Relaxed structures: amorphous Al54Si36Y10 oxide

A learned potential made each cell by melting and quenching, and set its density. DFT then relaxed only the atoms.

A cell of the glass (Al17O52Si11Y3), relaxed in r2SCAN:
83
Lattice="10.2383 0 0 0 10.2383 0 0 0 10.2383" pbc="T T T"
O 3.739 7.465 0.198
Si 6.337 9.821 0.19
Al 2.097 7.038 0.362
O 0.034 0.47 0.59
O 5.687 5.729 0.564
O 6.16 8.231 0.641
Al 2.147 4.034 0.855
Si 5.459 4.244 1.136
Al 8.616 0.263 1.301
O 1.19 8.268 1.287
Al 1.711 10.008 1.364
O 6.725 0.326 1.599
O 1.2 2.993 1.748
O 3.853 4.094 1.72
O 2.178 5.77 1.731
O 3.34 10.029 1.946
O 9.436 6.118 1.983
O 8.665 8.886 1.999
Al 9.977 7.784 2.151
O 8.814 1.661 2.428
O 6.303 4.061 2.515
Al 0.277 1.978 2.736
Si 3.344 5.305 2.803
O 0.933 0.299 2.903
Y 6.71 8.152 2.903
O 4.711 1.741 3.166
Si 4.1 0.278 3.251
Y 6.768 2.014 3.269
O 4.688 6.053 3.278
Si 9.19 5.921 3.573
O 5.187 9.401 3.753
O 7.561 6.118 3.873
O 9.867 7.427 3.974
Al 6.134 5.088 4.224
O 9.948 4.718 4.284
O 2.643 4.934 4.269
O 0.909 2.239 4.44
Al 1.372 0.484 4.607
O 3.138 0.295 4.66
O 7.793 8.98 4.7
Al 1.127 3.934 4.965
O 6.656 3.567 5.056
O 7.157 1.184 5.449
O 3.231 7.907 5.365
Al 9.398 8.459 5.42
Al 3.534 6.207 5.493
O 0.549 9.533 5.564
O 5.259 5.818 5.696
Al 4.037 9.387 5.784
Si 7.104 9.839 5.931
Si 7.268 2.653 6.277
O 5.651 9.471 6.392
O 8.807 2.891 6.52
O 9.771 7.193 6.644
O 1.269 3.838 6.695
O 2.534 6.059 6.886
O 8.257 9.47 6.992
O 7.604 5.662 7.164
Y 1.673 8.136 7.2
O 3.172 9.759 7.343
Al 5.894 5.85 7.39
Al 10.08 3.301 7.57
O 6.48 2.501 7.673
Si 8.951 6.273 7.782
O 5.004 4.575 8.125
Al 1.634 5.221 8.128
O 9.931 5.003 8.207
O 3.972 2.128 8.393
O 5.569 7.174 8.486
O 0.192 9.56 8.508
Si 5.227 3.081 8.587
Al 8.753 9.007 8.596
Al 3.68 0.472 8.73
O 0.249 2.022 8.654
O 1.425 6.853 9.024
O 8.646 7.329 8.965
Si 0.644 0.652 9.316
O 2.234 4.328 9.468
O 5.132 10.223 9.535
O 2.205 0.37 9.811
O 7.868 9.995 9.794
Si 5.23 7.106 10.036
O 5.673 3.135 10.222

A cell of the glass (Al17O52Si11Y3), relaxed in r2SCAN:
83
Lattice="10.2383 0 0 0 10.2383 0 0 0 10.2383" pbc="T T T"
O 0.357 2.843 0.059
O 4.564 6.223 0.07
Al 3.478 7.705 0.137
Al 6.43 2.411 0.309
O 4.155 9.296 0.312
Si 0.576 9.486 0.37
O 6.196 4.302 0.494
Al 10.047 6.807 0.592
O 1.3 5.608 0.879
O 5.227 1.312 1.07
Si 5.322 5.458 1.325
O 1.184 8.249 1.295
O 10.218 0.291 1.442
O 6.888 8.898 1.355
O 7.65 2.039 1.489
Al 5.403 9.828 1.458
Al 0.492 1.969 1.709
O 2.278 2.076 1.908
O 4.141 4.636 2.135
O 6.448 6.404 2.102
O 3.419 7.233 2.138
O 9.097 7.431 2.059
Al 2.367 5.758 2.311
Si 7.464 7.736 2.288
Al 0.528 8.167 2.945
Si 8.113 2.151 3.011
O 9.685 2.56 2.963
Al 3.223 3.142 2.987
O 4.711 9.438 3.012
O 2.112 4.411 3.448
O 1.025 6.561 3.39
Si 3.674 8.317 3.385
O 7.993 0.645 3.728
O 2.173 8.914 3.714
O 7.152 3.162 3.852
O 7.573 8.274 3.862
O 10.051 9.164 4.272
O 3.737 2.348 4.443
Si 8.431 9.53 4.418
Al 1.081 5.281 4.556
O 4.106 7.546 4.74
O 5.163 5.151 4.888
Al 6.324 3.901 5.17
Al 1.457 9.484 5.212
O 0.177 4.052 5.35
O 1.773 0.882 5.572
Si 4.888 6.504 5.694
Si 3.01 1.897 5.822
O 7.727 4.831 6.02
O 8.267 2.114 6.065
O 1.612 5.856 6.099
O 8.416 9.706 6.084
Al 9.019 3.628 6.206
O 6.32 7.069 6.242
O 5.66 3.161 6.64
O 1.447 8.419 6.602
O 2.587 3.175 6.741
O 4.063 1.09 6.829
Al 1.232 4.273 6.948
Si 8.071 0.835 6.952
Si 7.431 6.169 7.006
O 3.994 6.299 7.056
O 8.78 6.966 7.274
O 6.558 0.673 7.45
Si 5.39 1.79 7.436
Al 2.299 6.878 7.42
O 9.955 3.525 7.731
Y 9.868 8.722 7.745
O 9.141 0.782 8.197
O 6.739 5.478 8.327
O 1.806 5.119 8.414
Y 4.304 4.549 8.515
O 5.177 2.291 8.978
Al 9.434 2.408 9.014
O 2.427 7.572 9.02
O 7.802 2.986 9.338
O 1.491 0.05 9.579
Al 7.645 4.747 9.653
O 9.778 8.408 9.847
O 3.044 3.479 9.912
Al 1.485 4.275 9.948
O 9.013 5.611 10.14
Y 3.285 1.277 10.183

A cell of the glass (Al15O49Si11Y3), relaxed in r2SCAN:
78
Lattice="10.0582 0 0 0 10.0582 0 0 0 10.0582" pbc="T T T"
O 2.277 1.661 0.038
Al 1.754 3.301 0.024
Si 4.308 8.025 0.049
O -0.001 3.654 0.163
Al 4.071 5.135 0.226
O 3.161 6.756 0.219
Si 6.729 1.669 0.323
O 1.089 8.784 0.448
Al 3.842 0.945 0.546
O 7.061 3.152 0.972
O 5.479 5.316 1.135
O 2.875 4.164 1.2
O 8.113 5.465 1.31
O 7.228 0.57 1.365
O 5.228 8.145 1.358
Si 6.744 4.554 1.722
O 0.139 7 1.901
Si 0.847 8.474 2.065
O 4.162 0.976 2.205
Al 8.675 6.594 2.624
O 7.402 7.803 2.795
O 2.282 8.252 2.767
O 9.925 9.506 2.781
Si 2.77 4.008 2.9
Si 5.785 8.001 2.871
O 1.371 3.28 3.066
Y 7.99 0.142 3.227
O 6.687 4.63 3.305
Al 4.803 1.622 3.613
O 4.089 3.288 3.59
O 2.908 5.445 3.615
O 4.878 6.925 3.676
Al 2.943 7.186 3.925
O 5.725 9.324 3.851
O 6.504 1.897 4.104
O 9.073 5.969 4.146
O 9.013 2.19 4.319
Al 0.596 2.838 4.58
Y 5.187 4.967 4.769
O 4.233 0.906 5.176
Si 7.636 2.339 5.199
Si 0.041 5.793 5.335
O 1.301 6.839 5.306
O 1.705 1.773 5.364
O 3.449 8.122 5.439
Al 4.821 9.262 5.43
O 0.433 4.27 5.578
O 7.306 3.765 5.915
Si 3.07 1.616 6.157
O 7.742 1.11 6.263
O 3.692 3.101 6.587
Al 2.498 7.167 6.591
O 3.352 5.636 6.701
O 6.233 6.023 6.704
O 9.156 6.229 6.672
O 5.913 8.685 6.655
Al 7.726 5.086 7.006
O 3.012 0.575 7.345
Si 6.157 7.421 7.615
Al 8.612 0.663 7.676
Si 3.356 4.31 7.655
O 9.449 9.207 7.837
O 10.027 1.72 8.033
Al 9.217 7.493 7.982
O 1.809 7.83 8.032
O 7.553 7.328 8.416
O 2.013 4.145 8.559
O 8.313 4.404 8.551
Y 1.486 0.086 8.67
O 4.508 4.465 8.766
O 5.029 7.436 8.787
Al 9.091 2.844 8.952
O 7.807 1.598 9.088
O 10.031 6.517 9.287
Al 1.521 7.283 9.684
O 5.256 1.582 9.811
O 3.568 9.405 9.854
Al 9.142 5.19 9.967

A cell of the glass (Al17O52Si11Y3), relaxed in r2SCAN:
83
Lattice="10.2383 0 0 0 10.2383 0 0 0 10.2383" pbc="T T T"
Al 4.725 3.008 0.025
O 2.204 0.722 0.118
O 8.109 8.566 0.125
Y 8.82 4.064 0.619
Al 3.778 0.141 0.78
O 0.338 2.511 0.878
Si 1.732 3.382 1.038
O 7.328 2.654 1.102
O 1.105 4.889 1.091
O 4.813 4.327 1.184
O 4.989 1.466 1.263
O 10.18 10.154 1.545
O 4.2 6.963 1.626
Al 8.626 9.337 1.635
Si 6.474 1.659 2.023
O 7.309 0.229 2.203
Si 4.958 5.548 2.166
O 3.115 9.546 2.208
O 9.285 5.761 2.328
O 2.384 2.833 2.433
Si 0.691 5.734 2.489
O 6.454 5.918 2.541
O 1.399 7.171 2.527
Al 2.99 7.863 2.681
Y 1.502 0.764 2.959
O 8.178 8.271 3.029
Al 7.93 6.497 3.268
O 6.232 2.192 3.497
O 3.999 5.148 3.491
O 1.144 4.761 3.662
Al 2.662 3.912 3.911
Al 7.22 9.593 3.868
O 5.596 9.343 4.162
O 0.22 1.464 4.432
O 3.429 7.699 4.421
O 3.614 2.612 4.723
Al 5.421 2.59 4.925
O 7.837 5.953 4.914
O 8.209 0.135 5.018
Al 3.825 6.117 5.028
O 2.857 10.203 5.248
Al 4.352 9.064 5.274
Si 9.563 0.764 5.58
O 2.689 4.913 5.629
O 6.402 3.776 5.806
O 5.324 6.193 5.772
Si 6.712 5.411 5.91
Al 3.416 1.503 6.19
O 5.22 1.504 6.329
O 0.266 10.02 6.413
O 9.005 1.897 6.715
Al 1.871 9.503 6.72
O 0.501 3.867 6.891
Si 2.06 4.322 7.014
O 4.664 8.983 6.965
O 2.872 2.925 7.297
O 1.757 7.887 7.306
O 7.144 5.545 7.481
O 2.848 0.454 7.66
Y 6.826 2.334 7.708
Si 9.932 2.766 7.778
O 8.249 8.333 7.963
O 2.196 5.427 8.15
Al 4.846 10.089 8.293
O 6.681 0.194 8.552
O 0.794 1.93 8.643
Si 1.587 6.904 8.578
O 8.777 3.343 8.745
Al 2.631 1.819 8.831
Si 6.404 5.434 8.927
Si 8.017 9.575 8.949
O 4.508 1.603 9.051
O 5.892 3.87 9.074
O 0.067 6.677 9.103
O 5.263 6.481 9.237
Al 8.676 7.159 9.183
O 9.144 0.407 9.334
O 2.49 7.4 9.801
O 7.726 5.79 9.867
O 4.533 9.231 9.904
O 2.84 3.214 10.087
Al 4.166 7.489 10.073
Al 0.347 0.89 10.235

A cell of the glass (Al17O52Si11Y3), relaxed in r2SCAN:
83
Lattice="10.2383 0 0 0 10.2383 0 0 0 10.2383" pbc="T T T"
O 6.538 9.046 0.049
O 3.43 2.59 0.239
Si 4.19 3.991 0.24
O 1.049 4.825 0.197
Al 5.143 10.125 0.399
Y 7.489 4.754 0.53
O 3.709 9.267 0.585
O 9.028 8.417 0.709
Y 9.921 0.077 0.857
O 1.856 7.358 0.878
O 5.63 3.576 0.959
O 3.602 5.11 1.323
Al 1.888 5.723 1.387
O 1.144 1.809 1.528
Si 2.836 8.403 1.605
O 5.572 0.972 1.665
O 6.195 6.255 1.708
Si 5.979 2.429 2.138
O 7.606 2.672 2.075
O 8.572 5.502 2.438
O 1.827 9.458 2.375
O 3.743 7.596 2.677
Al 4.689 6.138 2.759
O 9.084 0.359 3.021
O 1.234 5.345 3.048
Al 7.374 6.696 2.979
Al 1.42 2.311 3.234
Al 8.607 2.076 3.367
O 10.035 3.105 3.429
O 5.398 2.894 3.54
Al 9.79 4.878 3.507
O 7.994 8.219 3.48
O 3.888 5.226 4.128
O 6.075 6.419 4.149
Si 8.9 9.34 4.104
Al 1.639 9.636 4.059
O 2.684 3.13 4.209
O 1.255 1.031 4.474
O 0.148 8.73 4.493
Al 2.196 5.053 4.57
Al 4.442 3.549 4.817
O 7.779 2.116 4.868
O 9.395 5.283 5.145
O 2.512 8.838 5.356
O 8.443 9.953 5.536
Si 5.741 6.309 5.737
O 1.503 6.491 5.688
O 1.299 4.199 5.942
Si 8.084 1.191 6.119
O 5.427 4.74 6.084
O 4.431 7.166 6.137
Al 0.822 8.146 6.104
Si 0.248 5.533 6.34
O 4.814 9.789 6.294
Si 3.773 8.594 6.395
Y 1.264 2.111 6.484
O 4.603 2.583 6.573
O 6.974 6.756 6.619
O 9.797 7.121 6.889
O 9.232 1.952 7.064
O 6.908 0.984 7.215
O 0.757 9.596 7.202
Al 4.711 0.958 7.311
O 2.854 0.922 7.605
Al 5.417 3.849 7.635
Al 8.23 7.18 7.641
O 10.233 4.979 7.895
O 3.017 8.582 7.886
Si 2.019 9.854 8.175
O 6.922 3.512 8.446
O 8.019 8.789 8.394
Al 8.303 2.456 8.595
Al 7.036 0.035 8.753
O 1.182 2.77 8.809
O 5.308 0.567 8.984
O 4.487 4.514 8.989
Si 0.346 4.124 9.213
O 7.84 6.582 9.387
O 1.485 0.17 9.636
O 8.297 0.978 9.599
O 9.143 3.568 9.729
Si 7.834 8.128 9.959
Al 1.933 1.864 10.179

A cell of the glass (Al15O49Si11Y3), relaxed in r2SCAN:
78
Lattice="10.0582 0 0 0 10.0582 0 0 0 10.0582" pbc="T T T"
O 2.627 8.863 0.078
O 2.74 1.596 0.237
O 7.131 8.209 0.224
O 5.151 0.362 0.651
Y 4.973 2.846 0.754
Al 7.171 6.493 0.846
Al 8.486 1.795 1.126
O 7.075 2.804 1.068
Al 6.459 9.486 1.309
Al 9.946 6.272 1.394
O 0.268 1.819 1.536
O 3.207 4.366 1.611
O 7.971 0.215 1.839
O 0.765 4.842 1.847
O 5.71 6.323 1.789
Al 2.037 8.56 1.821
O 0.439 7.846 1.929
O 8.339 6.213 2.293
O 3.32 7.569 2.381
Si 2.023 4.304 2.719
Si 4.793 7.152 2.808
O 1.701 10.032 2.753
Si 1.112 1.462 2.885
O 5.656 8.701 2.861
O 2.038 2.731 3.2
Y 9.156 9.271 3.569
O 5.48 1.19 3.826
O 10.001 1.36 4.031
Al 8.358 5.772 4.015
O 2.009 5.109 4.16
O 4.711 6.419 4.25
Si 5.793 9.678 4.297
O 7.564 2.716 4.481
O 9.531 4.467 4.522
O 5.133 3.777 4.634
O 7.351 9.52 4.619
O 9.096 7.245 4.745
Si 6.03 2.422 4.77
O 7.015 5.547 4.994
Al 9.204 2.629 5.057
Si 5.454 5.314 5.209
Si 0.89 4.866 5.317
O 4.666 9.229 5.33
O 1.006 3.47 6.108
O 5.879 1.842 6.332
O 0.691 6.152 6.307
Si 9.665 7.384 6.278
O 0.062 8.919 6.378
O 9.05 1.69 6.513
O 5.059 5.458 6.762
O 3.429 2.623 7.035
Al 4.468 8.798 7.012
Al 9.773 0.317 7.35
Si 4.705 1.825 7.494
Al 1.787 2.752 7.505
O 8.593 7.095 7.597
O 2.956 8.053 7.599
O 6.006 8.265 7.56
O 8.542 4.356 7.747
O 4.214 0.307 7.996
O 1.107 1.185 8.102
Y 7.721 2.357 8.131
O 8.353 9.938 8.301
Al 5.104 5.709 8.49
Si 8.334 5.686 8.535
Al 7.39 8.529 8.472
O 5.591 2.325 8.744
O 1.532 3.581 9.095
Si 2.944 7.523 9.124
O 6.791 5.763 9.176
O 4.224 4.444 9.343
O 4.445 7.06 9.392
O 9.216 2.048 9.593
O 1.933 6.357 9.644
Al 3.67 0.238 9.765
Al 0.98 1.993 9.83
Al 2.605 4.741 9.959
O 9.007 6.088 9.965
